Relaxed structures: I41/amd HfSiO4(101) on Fd-3m Si(110)

3 cells of HfSiO4(101) on 4 of Si(110), with [1-1-1] along [001]; the film is strained by +0.1% and −4.4% in the plane and +1.5% along its normal. The learned potential PET-MAD placed the film on the substrate, for up to three pairs of terminations. DFT then relaxed up to 6 Å on each side of the interface, with the rest of the substrate held and the rest of the film rigid, and the same atoms of each slab alone.

The interface (8 H, 30 Hf, 120 O and 126 Si atoms), relaxed in r2SCAN+rVV10:
284
Lattice="0 5.431 0 -15.3612 0 0 0 0 60.48" pbc="T T F"
H -15.353 2.223 7.461
H -11.513 2.223 7.461
H -7.673 2.223 7.461
H -3.832 2.223 7.461
H -13.43 4.58 7.461
H -9.589 4.58 7.461
H -5.749 4.58 7.461
H -1.909 4.58 7.461
Si -13.434 0.02 8.677
Si -9.593 0.02 8.677
Si -5.753 0.02 8.677
Si -1.913 0.02 8.677
Si -15.353 1.355 8.678
Si -11.513 1.355 8.678
Si -7.672 1.355 8.678
Si -3.832 1.355 8.678
Si -15.355 2.723 10.577
Si -11.515 2.723 10.577
Si -7.675 2.723 10.577
Si -3.834 2.723 10.577
Si -13.434 4.077 10.576
Si -9.594 4.077 10.576
Si -5.754 4.077 10.576
Si -1.913 4.077 10.576
Si -13.439 0.004 12.491
Si -9.598 0.004 12.491
Si -5.758 0.004 12.491
Si -1.918 0.004 12.491
Si -15.357 1.359 12.49
Si -11.517 1.359 12.49
Si -7.677 1.359 12.49
Si -3.836 1.359 12.49
Si -11.521 2.716 14.404
Si -7.681 2.716 14.404
Si -3.84 2.716 14.404
Si 0 2.716 14.404
Si -13.441 4.073 14.404
Si -9.601 4.073 14.404
Si -5.76 4.073 14.404
Si -1.92 4.073 14.404
Si -13.441 0 16.325
Si -9.601 0 16.325
Si -5.76 0 16.325
Si -1.92 0 16.325
Si -11.521 1.358 16.325
Si -7.681 1.358 16.325
Si -3.84 1.358 16.325
Si 0 1.358 16.325
Si -11.521 2.716 18.245
Si -7.681 2.716 18.245
Si -3.84 2.716 18.245
Si 0 2.716 18.245
Si -13.441 4.073 18.245
Si -9.601 4.073 18.245
Si -5.76 4.073 18.245
Si -1.92 4.073 18.245
Si -13.441 0 20.165
Si -9.601 0 20.165
Si -5.76 0 20.165
Si -1.92 0 20.165
Si -11.521 1.358 20.165
Si -7.681 1.358 20.165
Si -3.84 1.358 20.165
Si 0 1.358 20.165
Si -11.521 2.716 22.085
Si -7.681 2.716 22.085
Si -3.84 2.716 22.085
Si 0 2.716 22.085
Si -13.441 4.073 22.085
Si -9.601 4.073 22.085
Si -5.76 4.073 22.085
Si -1.92 4.073 22.085
Si -13.441 0 24.005
Si -9.601 0 24.005
Si -5.76 0 24.005
Si -1.92 0 24.005
Si -11.521 1.358 24.005
Si -7.681 1.358 24.005
Si -3.84 1.358 24.005
Si 0 1.358 24.005
Si -11.516 2.721 25.898
Si -7.696 2.693 25.917
Si -3.827 2.745 25.928
Si -13.465 4.048 25.895
Si -5.769 4.063 25.934
Si -1.897 4.112 25.926
Si -0.008 2.703 25.992
Si -9.597 4.066 25.976
Si -11.52 1.236 27.727
Si -5.742 0.063 27.837
Si -1.873 0.127 27.791
Si -7.731 1.322 27.813
Si -13.473 5.412 27.776
Si -3.832 1.425 27.862
Si -9.621 5.338 27.995
Si -15.328 1.454 28.052
Si -1.953 3.853 29.292
Si -5.709 3.777 29.382
Si -11.638 2.697 29.465
Si -7.705 2.644 29.721
Si -13.331 4.22 29.759
Si -3.803 2.581 29.908
Si -15.275 2.952 29.973
Si -9.727 3.884 29.952
O -10.162 4.514 31.547
O -0.111 2.585 31.67
O -5.351 0.784 32.025
Hf -2.116 3.379 32.127
Hf -12.238 5.226 32.076
O -13.699 1.013 32.194
Hf -7.123 1.6 32.15
O -3.52 4.617 32.34
O -11.076 1.418 32.504
O -8.725 2.728 32.482
O -0.862 5.03 32.493
O -6.077 3.329 32.551
Si -14.249 2.352 32.845
O -8.113 0 32.935
O -13.235 3.623 32.883
Si -9.124 4.178 32.917
Si -4.085 0.539 32.96
O -3.01 1.778 33.016
Si -11.128 1.341 34.097
Si -6.036 3.182 34.128
Si -0.897 4.953 34.077
O -1.73 3.556 34.239
O -11.983 5.382 34.225
O -6.862 1.795 34.322
O -14.552 2.258 34.444
O -9.495 4.167 34.513
O -4.269 0.454 34.593
O -9.732 1.378 34.893
O -4.607 3.174 34.876
O -14.84 4.96 34.855
O -1.493 0.723 34.981
O -11.768 2.548 34.951
O -6.641 4.377 35.02
Hf -8.011 0.391 35.289
Hf -2.904 2.158 35.273
Hf -13.139 3.985 35.273
Hf -15.137 1.186 36.295
Hf -10.008 3.017 36.305
Hf -4.881 4.819 36.325
O -13.336 0.324 36.662
O -6.344 0.725 36.735
O -8.225 2.139 36.689
O -1.202 2.547 36.704
O -3.094 3.932 36.678
O -11.47 4.348 36.708
O -13.881 2.985 36.931
O -8.772 4.804 36.94
O -3.63 1.181 36.95
O -11.014 1.543 37.449
O -5.894 3.353 37.449
O -0.774 5.163 37.449
Si -11.954 0.237 37.504
Si -6.833 2.048 37.504
Si -1.713 3.858 37.504
Si -3.716 1.023 38.551
O -14.892 1.526 38.606
Si -13.957 2.834 38.551
O -9.772 3.336 38.606
Si -8.836 4.644 38.551
O -4.651 5.147 38.606
O -12.068 0.082 39.107
O -6.947 1.892 39.107
O -1.827 3.702 39.107
O -9.357 0.485 39.393
O -2.333 0.967 39.379
O -4.237 2.296 39.393
O -12.574 2.778 39.379
O -14.477 4.106 39.393
O -7.453 4.588 39.379
Hf -0.554 0.063 39.726
Hf -10.795 1.874 39.726
Hf -5.674 3.684 39.726
Hf -7.678 0.853 40.805
Hf -2.558 2.663 40.805
Hf -12.798 4.474 40.805
O -14.239 0.429 41.14
O -0.776 1.765 41.148
O -9.118 2.24 41.14
O -11.017 3.576 41.148
O -3.998 4.05 41.14
O -5.896 5.386 41.148
O -11.528 0.838 41.424
O -6.407 2.648 41.424
O -1.287 4.458 41.424
O -3.576 1.2 41.925
O -13.817 3.01 41.925
O -8.697 4.82 41.925
Si -14.756 1.705 41.98
Si -9.636 3.515 41.98
Si -4.516 5.325 41.98
Si -11.639 0.68 43.027
Si -6.519 2.491 43.027
Si -1.399 4.301 43.027
O -7.454 1.183 43.082
O -2.334 2.993 43.082
O -12.575 4.803 43.082
O -14.871 1.549 43.583
O -9.75 3.359 43.583
O -4.63 5.17 43.583
O -1.919 0.142 43.868
O -10.256 0.624 43.855
O -12.16 1.953 43.868
O -5.136 2.435 43.855
O -7.039 3.763 43.868
O -0.015 4.245 43.855
Hf -3.357 1.53 44.202
Hf -13.597 3.341 44.202
Hf -8.477 5.151 44.202
Hf -0.24 0.51 45.281
Hf -10.481 2.32 45.281
Hf -5.36 4.131 45.281
O -6.801 0.086 45.616
O -8.699 1.422 45.624
O -1.681 1.897 45.616
O -3.579 3.233 45.624
O -11.921 3.707 45.616
O -13.819 5.043 45.624
O -4.09 0.495 45.9
O -14.331 2.305 45.9
O -9.21 4.115 45.9
O -11.5 0.856 46.401
O -6.379 2.667 46.401
O -1.259 4.477 46.401
Si -7.318 1.362 46.456
Si -2.198 3.172 46.456
Si -12.439 4.982 46.456
Si -4.201 0.337 47.503
Si -14.442 2.147 47.503
Si -9.322 3.958 47.503
O -0.016 0.84 47.558
O -10.257 2.65 47.558
O -5.137 4.46 47.558
O -7.433 1.206 48.059
O -2.312 3.016 48.059
O -12.553 4.827 48.059
O -2.81 0.276 48.312
O -4.721 1.627 48.316
O -13.051 2.087 48.312
O -14.962 3.438 48.316
O -7.93 3.897 48.312
O -9.841 5.248 48.316
Hf -11.286 1.179 48.706
Hf -6.166 2.99 48.706
Hf -1.045 4.8 48.706
Hf -8.118 0.23 49.733
Hf -2.998 2.041 49.733
Hf -13.239 3.851 49.733
O -1.259 1.103 50.048
O -9.582 1.559 50.045
O -11.499 2.914 50.048
O -4.462 3.369 50.045
O -6.379 4.724 50.048
O -14.703 5.18 50.045
O -11.975 0.207 50.522
O -6.855 2.017 50.522
O -1.735 3.827 50.522
O -4.074 0.519 50.729
O -14.315 2.329 50.729
O -9.194 4.139 50.729
Si -15.264 0.986 50.894
Si -10.144 2.796 50.894
Si -5.024 4.607 50.894
O -7.923 0.506 52.084
O -2.802 2.316 52.084
O -13.043 4.126 52.084
Si -12.09 0.041 52.193
Si -6.97 1.851 52.193
Si -1.849 3.661 52.193
O -15.328 0.885 52.456
O -10.207 2.695 52.456
O -5.087 4.506 52.456
Hf -3.899 0.76 52.751
Hf -14.14 2.57 52.751
Hf -9.02 4.38 52.751
O -12.761 1.226 53.032
O -5.63 1.609 53.031
O -7.64 3.036 53.032
O -0.509 3.419 53.031
O -2.52 4.846 53.032
O -10.75 5.229 53.031

The strained slab of I41/amd HfSiO4(101) alone (30 Hf, 120 O and 30 Si atoms), relaxed in r2SCAN+rVV10:
180
Lattice="0 5.431 0 -15.3612 0 0 0 0 34.56" pbc="T T F"
O -5.412 0.774 6.737
O -13.634 1.165 6.737
O -0.292 2.585 6.737
O -8.514 2.975 6.737
O -10.532 4.395 6.737
O -3.393 4.785 6.737
Hf -7.146 1.617 7.024
Hf -2.025 3.427 7.024
Hf -12.266 5.238 7.024
O -11.072 1.49 7.335
O -5.952 3.3 7.335
O -0.832 5.111 7.335
Si -4.074 0.532 7.586
Si -14.315 2.342 7.586
Si -9.194 4.152 7.586
O -8.244 0.068 7.702
O -3.124 1.878 7.702
O -13.364 3.689 7.702
Si -11.146 1.39 8.897
Si -6.026 3.2 8.897
Si -0.905 5.011 8.897
O -12.096 0.046 9.049
O -6.976 1.856 9.049
O -1.855 3.666 9.049
O -4.202 0.352 9.25
O -14.442 2.163 9.25
O -9.322 3.973 9.25
O -1.475 0.814 9.745
O -9.793 1.268 9.745
O -11.716 2.624 9.745
O -4.673 3.078 9.745
O -6.596 4.434 9.745
O -14.913 4.889 9.745
Hf -8.046 0.345 10.058
Hf -2.926 2.156 10.058
Hf -13.167 3.966 10.058
Hf -15.123 1.201 11.08
Hf -10.002 3.011 11.08
Hf -4.882 4.822 11.08
O -13.353 0.301 11.469
O -6.327 0.752 11.471
O -8.232 2.112 11.469
O -1.207 2.563 11.471
O -3.112 3.922 11.469
O -11.448 4.373 11.471
O -3.63 1.165 11.717
O -13.871 2.975 11.717
O -8.751 4.785 11.717
O -11.021 1.546 12.227
O -5.901 3.357 12.227
O -0.78 5.167 12.227
Si -11.96 0.241 12.282
Si -6.84 2.052 12.282
Si -1.719 3.862 12.282
Si -3.723 1.027 13.329
Si -13.963 2.838 13.329
Si -8.843 4.648 13.329
O -14.899 1.53 13.384
O -9.778 3.34 13.384
O -4.658 5.15 13.384
O -12.074 0.086 13.885
O -6.954 1.896 13.885
O -1.833 3.706 13.885
O -9.363 0.489 14.171
O -2.339 0.971 14.158
O -4.243 2.3 14.171
O -12.58 2.782 14.158
O -14.484 4.11 14.171
O -7.46 4.592 14.158
Hf -0.56 0.067 14.504
Hf -10.801 1.877 14.504
Hf -5.681 3.688 14.504
Hf -7.684 0.857 15.583
Hf -2.564 2.667 15.583
Hf -12.805 4.478 15.583
O -14.245 0.433 15.919
O -0.782 1.769 15.926
O -9.125 2.244 15.919
O -11.023 3.58 15.926
O -4.005 4.054 15.919
O -5.903 5.39 15.926
O -11.534 0.842 16.202
O -6.414 2.652 16.202
O -1.293 4.462 16.202
O -3.583 1.203 16.703
O -13.824 3.014 16.703
O -8.703 4.824 16.703
Si -14.763 1.709 16.758
Si -9.642 3.519 16.758
Si -4.522 5.329 16.758
Si -11.646 0.684 17.805
Si -6.525 2.494 17.805
Si -1.405 4.305 17.805
O -7.461 1.187 17.86
O -2.34 2.997 17.86
O -12.581 4.807 17.86
O -14.877 1.553 18.361
O -9.757 3.363 18.361
O -4.636 5.173 18.361
O -1.925 0.146 18.647
O -10.262 0.628 18.633
O -12.166 1.957 18.647
O -5.142 2.438 18.633
O -7.046 3.767 18.647
O -0.022 4.249 18.633
Hf -3.363 1.534 18.98
Hf -13.604 3.345 18.98
Hf -8.483 5.155 18.98
Hf -0.246 0.514 20.059
Hf -10.487 2.324 20.059
Hf -5.367 4.135 20.059
O -6.807 0.09 20.394
O -8.706 1.426 20.402
O -1.687 1.9 20.394
O -3.585 3.237 20.402
O -11.928 3.711 20.394
O -13.826 5.047 20.402
O -4.096 0.499 20.678
O -14.337 2.309 20.678
O -9.217 4.119 20.678
O -11.506 0.86 21.179
Si -7.325 1.366 21.234
O -6.386 2.671 21.179
Si -2.204 3.176 21.234
O -1.265 4.481 21.179
Si -12.445 4.986 21.234
Si -4.208 0.341 22.281
O -0.023 0.844 22.336
Si -14.449 2.151 22.281
O -10.264 2.654 22.336
Si -9.328 3.962 22.281
O -5.143 4.464 22.336
O -7.439 1.21 22.837
O -2.319 3.02 22.837
O -12.559 4.83 22.837
O -2.817 0.28 23.09
O -4.728 1.631 23.094
O -13.057 2.091 23.09
O -14.968 3.441 23.094
O -7.937 3.901 23.09
O -9.848 5.252 23.094
Hf -11.293 1.183 23.485
Hf -6.172 2.994 23.485
Hf -1.052 4.804 23.485
Hf -8.125 0.234 24.511
Hf -3.004 2.045 24.511
Hf -13.245 3.855 24.511
O -1.265 1.107 24.826
O -9.589 1.563 24.823
O -11.506 2.918 24.826
O -4.468 3.373 24.823
O -6.386 4.728 24.826
O -14.709 5.184 24.823
O -11.982 0.21 25.3
O -6.862 2.021 25.3
O -1.741 3.831 25.3
O -4.08 0.523 25.507
O -14.321 2.333 25.507
O -9.201 4.143 25.507
Si -15.271 0.99 25.672
Si -10.15 2.8 25.672
Si -5.03 4.611 25.672
O -7.929 0.51 26.862
O -2.809 2.32 26.862
O -13.05 4.13 26.862
Si -12.097 0.045 26.971
Si -6.976 1.855 26.971
Si -1.856 3.665 26.971
O -15.334 0.889 27.234
O -10.214 2.699 27.234
O -5.094 4.51 27.234
Hf -3.906 0.764 27.529
Hf -14.146 2.574 27.529
Hf -9.026 4.384 27.529
O -12.767 1.229 27.81
O -5.636 1.612 27.809
O -7.647 3.04 27.81
O -0.516 3.423 27.809
O -2.526 4.85 27.81
O -10.757 5.233 27.809
